Relaxed surfaces of Y2FeC4 (Ibam)

Miller indices refer to the conventional cell with roughly a = 7.5 Å, b = 9.7 Å, c = 5.0 Å. A slab's termination, or an adsorbate's site, needn't be the most stable one. Unless it was free, the lattice is the bulk crystal's, which may come from another functional.

A (110) slab (16 C, 4 Fe and 8 Y atoms), relaxed in RPBE:
28
Lattice="5.0648 0 0 -2.5324 6.155 0 0 0 27.0383" pbc="T T F"
C 2.532 3.835 7.777
Y 0 3.899 7.878
C 2.532 4.389 9.023
Y 2.532 1.89 9.43
C 0 2.054 9.373
C 0 3.232 10.131
Fe -1.257 4.604 10.52
Fe 1.257 4.604 10.52
C 0 5.954 11.044
Y 0 1.1 11.74
C 2.532 0.971 11.787
C 2.532 4.741 11.948
C 2.532 5.092 13.283
Y 0 5.032 13.426
Y 2.532 2.531 13.612
C 0 2.472 13.755
C 0 2.822 15.09
Y 0 0.308 15.299
C 2.532 0.437 15.251
C 2.532 1.609 15.994
Fe 1.275 2.959 16.519
Fe 3.79 2.959 16.519
C 2.532 4.331 16.908
Y 0 5.673 17.609
C 2.532 5.509 17.665
C 0 3.174 18.015
Y 2.532 3.664 19.161
C 0 3.728 19.261

A (110) slab with O added as an adsorbate (32 C, 8 Fe, 1 O and 16 Y atoms), relaxed in RPBE with the first 28 atoms held:
57
Lattice="2.5324 6.155 0 -7.5971 6.155 0 0 0 27.0383" pbc="T T F"
C -2.532 3.835 6.527
C -5.065 9.99 6.527
Y 0 3.899 6.628
Y -2.532 10.054 6.628
C -2.532 4.389 7.773
C -5.065 10.544 7.773
C 0 2.054 8.123
C -2.532 8.209 8.123
Y -5.065 8.045 8.18
Y 0 8.045 8.18
C 0 3.232 8.881
C -2.532 9.387 8.881
Fe -3.807 4.604 9.27
Fe -1.257 4.604 9.27
Fe 1.257 4.604 9.27
Fe -3.79 10.759 9.27
C -5.065 5.954 9.794
C 0 5.954 9.794
Y 0 1.1 10.49
C -5.065 7.126 10.537
C 0 7.126 10.537
Y -2.532 7.255 10.49
C -2.532 4.741 10.698
C -5.065 10.896 10.698
C -2.532 5.092 12.033
C -5.065 11.247 12.033
Y -5.065 5.032 12.176
Y 0 5.032 12.176
Y -2.544 2.551 12.335
Y -5.064 8.672 12.409
C 0.019 2.465 12.5
C -2.55 8.639 12.54
C 0.046 2.895 13.809
C 0.026 6.636 13.916
C -2.527 8.948 13.882
C -5.072 6.52 14.035
Y -0.047 0.306 14.073
Y -2.473 6.43 14.061
C 0.02 7.759 14.688
C -5.107 7.663 14.803
Fe -1.271 2.996 15.193
Fe -6.32 9.013 15.315
Fe -1.258 9.058 15.333
Fe -3.788 8.997 15.406
C -2.6 4.348 15.665
C -5.01 10.372 15.812
Y -5.082 5.376 16.261
C -2.59 5.551 16.314
C -5.197 11.58 16.418
C -0.152 2.567 16.654
C -2.582 8.984 16.832
Y 0.399 6.895 17.061
C -1.583 9.186 17.668
C -0.379 2.244 17.97
Y 1.474 3.798 18.035
Y -1.89 4.12 18.027
O -0.003 5.241 18.487

A (110) slab with O added as an adsorbate (32 C, 8 Fe, 1 O and 16 Y atoms), relaxed in RPBE with the first 28 atoms held:
57
Lattice="2.5324 6.155 0 -7.5971 6.155 0 0 0 27.0383" pbc="T T F"
C -2.532 3.835 6.527
C -5.065 9.99 6.527
Y 0 3.899 6.628
Y -2.532 10.054 6.628
C -2.532 4.389 7.773
C -5.065 10.544 7.773
C 0 2.054 8.123
C -2.532 8.209 8.123
Y -5.065 8.045 8.18
Y 0 8.045 8.18
C 0 3.232 8.881
C -2.532 9.387 8.881
Fe -3.807 4.604 9.27
Fe -1.257 4.604 9.27
Fe 1.257 4.604 9.27
Fe -3.79 10.759 9.27
C -5.065 5.954 9.794
C 0 5.954 9.794
Y 0 1.1 10.49
C -5.065 7.126 10.537
C 0 7.126 10.537
Y -2.532 7.255 10.49
C -2.532 4.741 10.698
C -5.065 10.896 10.698
C -2.532 5.092 12.033
C -5.065 11.247 12.033
Y -5.065 5.032 12.176
Y 0 5.032 12.176
Y -2.535 2.538 12.373
Y -5.062 8.683 12.369
C 0.002 2.461 12.492
C -2.534 8.612 12.496
C -0.033 2.876 13.807
C -2.522 8.94 13.831
C -5.074 6.559 14.01
C 0.01 6.601 13.986
Y -0.044 0.337 14.082
Y -2.482 6.405 14.059
C -5.095 7.73 14.741
C 0.049 7.742 14.747
Fe -1.297 3.021 15.233
Fe -6.297 9.118 15.225
Fe -3.803 9.038 15.275
Fe -1.295 9.09 15.286
C -4.959 10.446 15.613
C -2.74 4.327 15.768
Y -5.041 5.595 16.343
C -2.41 5.471 16.37
C -5.076 11.608 16.35
C -0.008 3.19 16.713
C -2.553 9.278 16.79
Y 0.005 6.085 16.88
C 0.026 3.755 17.921
Y -5.056 9.757 17.88
C -2.592 9.888 18
Y -2.548 3.275 18.113
O 0.037 7.433 18.433

A (110) slab (32 C, 8 Fe and 16 Y atoms), relaxed in RPBE with the first 28 atoms held:
56
Lattice="2.5324 6.155 0 -7.5971 6.155 0 0 0 27.0383" pbc="T T F"
C -2.532 3.835 6.527
C -5.065 9.99 6.527
Y 0 3.899 6.628
Y -2.532 10.054 6.628
C -2.532 4.389 7.773
C -5.065 10.544 7.773
C 0 2.054 8.123
C -2.532 8.209 8.123
Y -5.065 8.045 8.18
Y 0 8.045 8.18
C 0 3.232 8.881
C -2.532 9.387 8.881
Fe -3.807 4.604 9.27
Fe -1.257 4.604 9.27
Fe 1.257 4.604 9.27
Fe -3.79 10.759 9.27
C -5.065 5.954 9.794
C 0 5.954 9.794
Y 0 1.1 10.49
C -5.065 7.126 10.537
C 0 7.126 10.537
Y -2.532 7.255 10.49
C -2.532 4.741 10.698
C -5.065 10.896 10.698
C -2.532 5.092 12.033
C -5.065 11.247 12.033
Y -5.065 5.032 12.176
Y 0 5.032 12.176
Y -2.54 2.565 12.325
Y -5.059 8.677 12.401
C 0.029 2.457 12.497
C -2.543 8.625 12.541
C 0.011 2.873 13.801
C 0.015 6.642 13.92
C -2.509 8.958 13.867
C -5.093 6.465 14.042
Y -0.062 0.307 14.071
Y -2.476 6.43 14.089
C 0.037 7.791 14.657
C -5.073 7.613 14.79
Fe -1.255 2.988 15.205
Fe -6.306 8.957 15.325
Fe -1.232 9.15 15.33
Fe -3.803 8.957 15.396
C -2.623 4.417 15.724
C -5.003 10.351 15.774
Y -5.193 5.295 16.233
C -2.01 5.436 16.365
C -5.312 11.529 16.397
C -0.138 2.479 16.621
Y 0.203 6.744 16.846
C -2.607 8.912 16.782
C -1.62 9.161 17.629
C -0.491 2.268 17.931
Y -6.043 9.707 17.964
Y -2.059 3.918 18.198
